Relaxed point defects in AgLiHgSnS4 (I-4)

Each is one defect in a periodic cell, named by the atoms that it adds and removes. Nearby atoms may have rearranged, and its site needn't be the most stable one. Unless it was free, the lattice is the bulk crystal's, which may come from another functional.

One S vacancy (Ag6Hg6Li6S23Sn6, charge +2), loosely relaxed in r2SCAN:
47
Lattice="2.9068 -8.7205 -5.6308 2.9068 8.7205 -5.6308 8.7205 -2.9068 5.6308" pbc="T T T"
Li 5.714 -2.942 -8.589
Li 5.588 3.081 -8.203
Hg 8.965 -0.522 -7.981
S 4.413 -4.318 -7.029
S 6.984 -1.579 -7.032
S 4.44 1.396 -7.049
Sn 6.296 -5.305 -6.031
Ag 8.716 -2.951 -5.646
Sn 5.761 -0.012 -5.628
Sn 11.677 0 -5.571
Sn 5.809 5.816 -5.595
S 10.168 -1.352 -4.264
S 7.359 1.232 -4.333
S 12.995 -4.491 -4.213
S 4.292 -1.272 -4.202
S 4.387 4.452 -4.21
S 7.226 -4.418 -4.084
Hg 6.056 2.892 -3.028
Li 8.694 -5.886 -2.816
Hg 11.52 -2.934 -2.789
Li 8.765 -0.029 -2.813
Li 2.886 0.094 -2.789
Hg 5.694 -2.712 -2.698
S 10.097 -10.128 -1.391
S 7.38 -7.356 -1.403
S 9.975 -4.399 -1.409
S 4.256 -4.342 -1.372
S 1.641 -1.427 -1.393
S 7.413 -1.422 -1.386
S 4.344 1.537 -1.432
S 10.051 1.464 -1.414
S 7.387 4.365 -1.424
Ag 11.305 5.441 -0.355
Ag 5.873 -5.802 -0.034
Ag 11.585 -5.73 0.03
Sn 8.704 -2.919 0.002
Ag 5.865 0.041 0.003
Ag 11.638 0.027 -0.025
Sn 8.693 2.879 -0.012
S 10.2 -7.356 1.42
S 7.257 -4.238 1.409
S 10.199 -1.584 1.355
S 4.401 -1.547 1.377
S 7.264 1.584 1.43
Hg 8.725 -0.068 2.692
Hg 8.713 -5.77 2.841
Li 5.858 -2.889 2.819

One S vacancy (Ag6Hg6Li6S23Sn6), loosely relaxed in r2SCAN:
47
Lattice="2.9068 -8.7205 -5.6308 2.9068 8.7205 -5.6308 8.7205 -2.9068 5.6308" pbc="T T T"
Li 5.88 -2.997 -8.261
Li 5.544 3.126 -8.24
S 7.246 -1.163 -7.306
S 4.426 1.45 -7.049
S 4.617 -4.601 -6.761
Ag 8.618 -2.768 -5.871
Sn 5.882 0.051 -5.713
Ag 3.02 -2.969 -5.618
Sn 5.89 -6.177 -5.326
S 7.401 -4.488 -4.342
S 4.509 -1.348 -4.297
S 10.119 -1.329 -4.289
S 7.271 1.389 -4.26
S 4.365 4.483 -4.23
S 13.029 -4.607 -4.097
Hg 5.589 -8.19 -3.346
Hg 5.979 -2.972 -2.891
Hg 11.537 -2.88 -2.859
Li 3.014 -0.044 -2.862
Li 8.782 -5.78 -2.79
Li 8.701 0.026 -2.844
Hg 5.774 2.898 -2.765
Hg 11.554 2.945 -2.819
Li 8.688 5.869 -2.783
S 7.37 -7.255 -1.488
S 10.075 -10.152 -1.36
S 4.254 -4.302 -1.444
S 7.449 -1.479 -1.405
S 1.599 -1.433 -1.407
S 4.31 1.364 -1.384
S 10.039 1.448 -1.385
S 7.412 4.332 -1.371
S 10.12 -4.379 -1.333
Ag 11.279 5.418 -0.249
Sn 8.655 -8.691 -0.048
Ag 5.846 -5.798 -0.043
Sn 2.923 -2.888 0.022
Sn 8.765 -2.91 0.025
Ag 5.843 -0.11 0.043
Ag 11.604 -0.005 0.041
Sn 8.677 2.844 0.052
S 10.113 -7.355 1.367
S 7.234 -4.186 1.4
S 10.2 -1.605 1.453
S 4.261 -1.522 1.474
S 7.284 1.477 1.467
Hg 8.854 0.05 2.926

One S vacancy (Ag6Hg6Li6S23Sn6, charge -2), loosely relaxed in r2SCAN:
47
Lattice="2.9068 -8.7205 -5.6308 2.9068 8.7205 -5.6308 8.7205 -2.9068 5.6308" pbc="T T T"
Hg 7.469 0.246 -9.273
Li 5.941 -2.81 -8.465
Li 5.818 2.791 -8.425
S 4.623 -4.205 -7.095
S 4.51 1.391 -6.963
S 7.221 -1.433 -6.933
Ag 8.862 -2.862 -5.654
Ag 3.051 -2.897 -5.614
Sn 5.876 -0.075 -5.562
Sn 5.575 -5.817 -5.314
S 13.038 -4.529 -4.263
S 7.467 -4.441 -4.25
S 4.377 4.465 -4.285
S 10.278 -1.281 -4.201
S 7.266 1.375 -4.198
S 4.408 -1.325 -4.095
Hg 6.014 -2.982 -2.871
Li 8.728 -5.825 -2.757
Hg 11.657 -2.928 -2.8
Li 8.717 -0.005 -2.821
Li 2.975 0.061 -2.74
Hg 5.691 2.861 -2.721
S 7.4 -7.403 -1.527
S 4.29 -4.411 -1.472
S 7.45 4.342 -1.474
S 10.167 -10.118 -1.406
S 1.658 -1.517 -1.44
S 10.074 1.442 -1.414
S 10.092 -4.356 -1.333
S 7.396 -1.42 -1.317
S 4.155 1.544 -1.28
Ag 11.568 5.695 -0.151
Sn 8.749 -8.664 -0.063
Ag 5.902 -5.942 -0.129
Sn 3.013 -2.961 0.002
Sn 8.744 -2.89 0.044
Ag 11.606 -0.054 0.037
Sn 8.677 2.866 -0.029
Ag 5.603 -0.08 0.053
S 7.224 1.528 1.348
S 10.271 -7.435 1.395
S 7.274 -4.277 1.381
S 4.217 -1.591 1.502
S 10.152 -1.577 1.485
Hg 8.775 -5.838 2.783
Li 5.852 -2.839 2.774
Hg 8.826 0.247 2.898

One S vacancy (Ag6Hg6Li6S23Sn6, charge -1, atomic moments summing to 0.7 μB), relaxed in r2SCAN:
47
Lattice="2.9068 -8.7205 -5.6308 2.9068 8.7205 -5.6308 8.7205 -2.9068 5.6308" pbc="T T T"
Li 5.905 -2.929 -8.379
Li 5.73 2.93 -8.329
S 7.2 -1.307 -7.131
S 4.585 -4.382 -6.973
S 4.469 1.428 -6.995
Ag 8.714 -2.802 -5.771
Ag 2.996 -2.93 -5.623
Sn 5.858 -0.03 -5.63
Sn 5.743 -5.972 -5.403
S 7.406 -4.448 -4.305
S 10.193 -1.303 -4.253
S 4.39 4.464 -4.258
S 4.43 -1.346 -4.191
S 7.282 1.355 -4.24
S 13.046 -4.555 -4.149
Hg 4.887 -8.333 -3.654
Hg 5.971 -2.971 -2.861
Li 8.718 -5.815 -2.765
Hg 11.587 -2.874 -2.822
Li 2.985 0.016 -2.799
Li 8.717 0.005 -2.817
Hg 5.792 2.887 -2.766
S 7.386 -7.405 -1.556
S 4.305 -4.378 -1.427
S 1.647 -1.482 -1.407
S 4.262 1.462 -1.361
S 10.067 1.462 -1.393
S 7.447 4.361 -1.415
S 10.171 -10.164 -1.317
S 10.083 -4.363 -1.349
S 7.406 -1.443 -1.348
Sn 8.709 -8.672 -0.062
Ag 5.942 -5.94 -0.098
Sn 2.999 -2.931 0.024
Sn 8.74 -2.906 0.035
Ag 11.598 -0.025 0.045
Sn 8.702 2.884 0.014
Ag 11.569 5.608 -0.03
Ag 5.711 -0.095 0.081
S 10.203 -7.412 1.4
S 7.252 -4.246 1.396
S 7.253 1.54 1.396
S 10.164 -1.591 1.466
S 4.202 -1.523 1.517
Hg 8.74 -5.804 2.796
Li 5.841 -2.809 2.822
Hg 8.785 0.131 2.885

One S vacancy (Ag6Hg6Li6S23Sn6, charge +1, atomic moments summing to 0.7 μB), loosely relaxed in r2SCAN:
47
Lattice="2.9068 -8.7205 -5.6308 2.9068 8.7205 -5.6308 8.7205 -2.9068 5.6308" pbc="T T T"
Li 5.624 -2.949 -8.593
Li 5.619 3.063 -8.223
Hg 8.968 -0.527 -7.981
S 4.355 -4.234 -6.968
S 6.976 -1.581 -7.038
S 4.422 1.406 -7.05
Sn 6.62 -4.946 -6.361
Ag 8.735 -3.051 -5.585
Sn 5.754 -0.017 -5.642
Sn 11.672 -0.017 -5.586
Ag 2.937 2.956 -5.6
Sn 5.783 5.782 -5.575
Ag 2.858 -2.795 -5.511
S 7.411 1.233 -4.42
S 12.99 -4.459 -4.264
S 10.16 -1.378 -4.277
S 4.329 -1.25 -4.156
S 4.412 4.431 -4.136
S 7.174 -4.527 -4.028
Hg 5.976 2.588 -2.931
Li 8.722 -5.868 -2.812
Hg 11.507 -2.964 -2.78
Hg 5.824 -2.788 -2.809
Li 8.744 -0.048 -2.821
Li 2.884 0.085 -2.765
Hg 11.595 2.943 -2.776
S 10.069 -10.089 -1.463
S 7.372 4.29 -1.485
S 7.379 -7.352 -1.4
S 9.978 -4.386 -1.356
S 4.235 -4.301 -1.399
S 1.617 -1.448 -1.378
S 10.047 1.441 -1.401
S 4.258 1.482 -1.393
S 7.375 -1.385 -1.348
Ag 11.269 5.487 -0.432
Ag 5.884 -5.729 -0.099
Sn 8.689 -2.875 0.014
Ag 5.801 0.088 0.037
Sn 8.667 2.872 -0.018
S 10.169 -7.377 1.436
S 7.257 -4.229 1.41
S 4.378 -1.565 1.379
S 10.196 -1.584 1.385
S 7.282 1.568 1.442
Li 5.829 -2.904 2.816
Hg 8.89 0.044 2.788

One S vacancy (Ag6Hg6Li6S23Sn6, charge +2), relaxed in HSE06:
47
Lattice="2.9068 -8.7205 -5.6308 2.9068 8.7205 -5.6308 8.7205 -2.9068 5.6308" pbc="T T T"
Li 5.721 -2.943 -8.591
Li 5.58 3.088 -8.204
Hg 8.962 -0.507 -7.985
S 4.46 1.383 -7.058
S 4.419 -4.335 -7.046
S 6.989 -1.579 -7.024
Sn 6.263 -5.337 -6.045
Ag 2.924 2.927 -5.664
Ag 8.714 -2.959 -5.605
Sn 5.77 -0.011 -5.63
Sn 11.674 -0.007 -5.575
Sn 5.808 5.819 -5.594
S 10.182 -1.343 -4.256
S 7.343 1.239 -4.324
S 12.988 -4.496 -4.216
S 4.315 -1.27 -4.208
S 4.403 4.455 -4.215
S 7.185 -4.456 -4.101
Hg 6.055 2.908 -3.018
Li 8.702 -5.882 -2.822
Hg 11.527 -2.936 -2.796
Li 8.766 -0.027 -2.812
Li 2.88 0.08 -2.801
Hg 5.698 -2.706 -2.686
S 4.325 1.54 -1.451
S 10.094 -10.121 -1.388
S 7.396 -7.365 -1.402
S 9.977 -4.38 -1.413
S 4.242 -4.319 -1.376
S 1.637 -1.446 -1.398
S 7.421 -1.433 -1.383
S 10.051 1.48 -1.416
S 7.38 4.351 -1.409
Ag 11.342 5.477 -0.312
Ag 5.875 -5.792 -0.038
Ag 11.584 -5.73 0.037
Sn 8.706 -2.921 0.002
Ag 5.858 0.046 0.015
Sn 8.7 2.887 -0.021
S 10.179 -7.364 1.42
S 7.274 -4.227 1.411
S 4.377 -1.553 1.383
S 10.186 -1.588 1.355
S 7.285 1.599 1.421
Hg 8.709 -0.071 2.682
Hg 8.712 -5.777 2.833
Li 5.85 -2.895 2.824

One S vacancy (Ag6Hg6Li6S23Sn6, charge +1, atomic moments summing to 0.7 μB), relaxed in HSE06:
47
Lattice="2.9068 -8.7205 -5.6308 2.9068 8.7205 -5.6308 8.7205 -2.9068 5.6308" pbc="T T T"
Li 5.632 -2.949 -8.599
Li 5.613 3.071 -8.224
Hg 8.962 -0.503 -7.993
S 4.446 1.392 -7.06
S 4.358 -4.257 -6.99
S 6.983 -1.578 -7.038
Sn 6.595 -4.959 -6.364
Sn 5.769 -0.015 -5.646
Sn 11.666 -0.021 -5.587
Ag 2.945 2.952 -5.613
Sn 5.784 5.783 -5.575
Ag 8.742 -3.047 -5.544
Ag 2.86 -2.795 -5.516
S 7.386 1.242 -4.398
S 12.979 -4.465 -4.264
S 10.175 -1.364 -4.262
S 4.352 -1.248 -4.17
S 4.423 4.434 -4.145
S 7.149 -4.554 -4.034
Hg 5.964 2.615 -2.917
Li 8.729 -5.869 -2.819
Hg 11.519 -2.963 -2.782
Hg 5.821 -2.79 -2.804
Li 8.745 -0.043 -2.817
Li 2.876 0.067 -2.78
Hg 11.598 2.935 -2.78
Li 8.724 5.802 -2.811
S 10.057 -10.092 -1.453
S 7.357 4.277 -1.464
S 7.391 -7.36 -1.399
S 9.976 -4.364 -1.365
S 4.224 -4.287 -1.401
S 1.615 -1.466 -1.38
S 7.383 -1.404 -1.353
S 4.245 1.487 -1.417
S 10.046 1.458 -1.403
Ag 11.308 5.524 -0.379
Ag 5.881 -5.724 -0.092
Sn 8.689 -2.876 0.011
Ag 5.799 0.09 0.04
Sn 8.675 2.877 -0.025
S 10.153 -7.383 1.434
S 7.276 -4.22 1.414
S 4.361 -1.572 1.384
S 10.186 -1.587 1.378
S 7.3 1.578 1.431
Hg 8.865 0.025 2.779

One S vacancy (Ag6Hg6Li6S23Sn6), relaxed in HSE06:
47
Lattice="2.9068 -8.7205 -5.6308 2.9068 8.7205 -5.6308 8.7205 -2.9068 5.6308" pbc="T T T"
Li 5.878 -2.995 -8.276
Li 5.533 3.136 -8.235
S 7.229 -1.144 -7.305
S 4.436 1.44 -7.055
S 4.62 -4.619 -6.762
Ag 8.623 -2.77 -5.866
Sn 5.877 0.055 -5.712
Ag 3.012 -2.964 -5.61
Ag 2.89 2.9 -5.592
Sn 5.9 -6.17 -5.326
S 7.378 -4.495 -4.328
S 4.521 -1.341 -4.299
S 10.136 -1.321 -4.287
S 7.258 1.379 -4.261
S 4.386 4.482 -4.228
S 13.017 -4.602 -4.106
Hg 5.586 -8.204 -3.341
Hg 5.968 -2.967 -2.888
Hg 11.542 -2.88 -2.86
Li 3.01 -0.051 -2.858
Li 8.779 -5.787 -2.79
Li 8.703 0.023 -2.842
Hg 5.78 2.895 -2.763
Hg 11.56 2.937 -2.822
S 7.375 -7.266 -1.487
S 10.062 -10.139 -1.361
S 4.243 -4.288 -1.441
S 1.598 -1.458 -1.407
S 7.454 -1.497 -1.404
S 4.303 1.377 -1.381
S 10.037 1.464 -1.385
S 7.419 4.317 -1.379
S 10.108 -4.363 -1.343
Ag 11.3 5.447 -0.229
Sn 8.651 -8.69 -0.051
Ag 5.845 -5.799 -0.04
Sn 2.924 -2.89 0.023
Sn 8.766 -2.912 0.025
Ag 5.849 -0.113 0.044
Sn 8.684 2.849 0.046
S 10.092 -7.363 1.369
S 7.255 -4.183 1.403
S 10.191 -1.611 1.452
S 4.244 -1.525 1.463
S 7.309 1.489 1.465
Li 5.78 -2.849 2.837
Hg 8.85 0.038 2.922

One S vacancy (Ag6Hg6Li6S23Sn6, charge -1, atomic moments summing to 0.7 μB), relaxed in HSE06:
47
Lattice="2.9068 -8.7205 -5.6308 2.9068 8.7205 -5.6308 8.7205 -2.9068 5.6308" pbc="T T T"
Li 5.902 -2.925 -8.391
Li 5.699 2.949 -8.309
S 7.185 -1.306 -7.123
S 4.59 -4.385 -6.982
S 4.473 1.405 -6.994
Ag 8.716 -2.812 -5.759
Ag 2.997 -2.925 -5.619
Sn 5.855 -0.031 -5.626
Ag 2.884 2.884 -5.588
Sn 5.747 -5.969 -5.421
S 7.376 -4.464 -4.291
S 4.408 4.467 -4.259
S 13.034 -4.549 -4.16
S 4.439 -1.337 -4.185
S 10.21 -1.299 -4.25
S 7.262 1.346 -4.239
Hg 4.921 -8.321 -3.609
Hg 5.964 -2.965 -2.862
Li 8.723 -5.818 -2.77
Hg 11.588 -2.879 -2.823
Li 2.977 0.011 -2.795
Li 8.716 0.005 -2.821
Hg 5.788 2.888 -2.766
S 7.405 -7.398 -1.533
S 4.295 -4.366 -1.433
S 10.077 -4.345 -1.355
S 1.648 -1.502 -1.404
S 7.416 -1.462 -1.354
S 4.255 1.472 -1.369
S 10.06 1.474 -1.397
S 7.447 4.343 -1.419
S 10.153 -10.149 -1.329
Sn 8.714 -8.676 -0.053
Ag 5.935 -5.936 -0.094
Sn 3 -2.936 0.019
Sn 8.742 -2.907 0.033
Sn 8.706 2.884 0.011
Ag 11.568 5.62 -0.041
Ag 5.717 -0.091 0.071
S 10.188 -7.411 1.401
S 7.273 -4.24 1.397
S 7.276 1.544 1.395
S 10.155 -1.596 1.462
S 4.205 -1.538 1.494
Hg 8.742 -5.805 2.799
Li 5.833 -2.817 2.813
Hg 8.787 0.118 2.887

One S vacancy (Ag6Hg6Li6S23Sn6, charge -2), relaxed in HSE06:
47
Lattice="2.9068 -8.7205 -5.6308 2.9068 8.7205 -5.6308 8.7205 -2.9068 5.6308" pbc="T T T"
Hg 7.478 0.25 -9.242
Li 5.943 -2.805 -8.477
Li 5.809 2.8 -8.413
S 4.62 -4.2 -7.113
S 4.519 1.37 -6.961
S 7.197 -1.438 -6.922
Ag 3.049 -2.891 -5.613
Ag 8.86 -2.869 -5.649
Sn 5.868 -0.079 -5.55
Ag 2.893 2.855 -5.597
Sn 5.577 -5.797 -5.332
S 13.02 -4.526 -4.264
S 4.396 4.469 -4.284
S 7.442 -4.441 -4.238
S 10.291 -1.279 -4.203
S 7.24 1.362 -4.191
S 4.411 -1.32 -4.087
Hg 6.007 -2.973 -2.863
Li 8.732 -5.823 -2.761
Hg 11.659 -2.921 -2.8
Li 8.717 -0.005 -2.827
Li 2.966 0.058 -2.733
Hg 5.684 2.863 -2.717
S 7.422 -7.397 -1.506
S 4.292 -4.402 -1.475
S 7.453 4.325 -1.476
S 10.15 -10.105 -1.418
S 1.658 -1.539 -1.437
S 10.067 1.454 -1.417
S 10.086 -4.331 -1.34
S 7.41 -1.436 -1.32
S 4.145 1.556 -1.285
Ag 11.561 5.695 -0.158
Sn 8.753 -8.67 -0.055
Ag 5.893 -5.952 -0.114
Sn 3.015 -2.969 -0.007
Sn 8.747 -2.89 0.042
Ag 5.611 -0.067 0.046
Sn 8.683 2.868 -0.03
S 7.247 1.538 1.347
S 10.259 -7.437 1.392
S 7.301 -4.275 1.381
S 4.226 -1.608 1.477
S 10.148 -1.581 1.48
Hg 8.78 -5.848 2.778
Li 5.85 -2.85 2.764
Hg 8.824 0.231 2.895
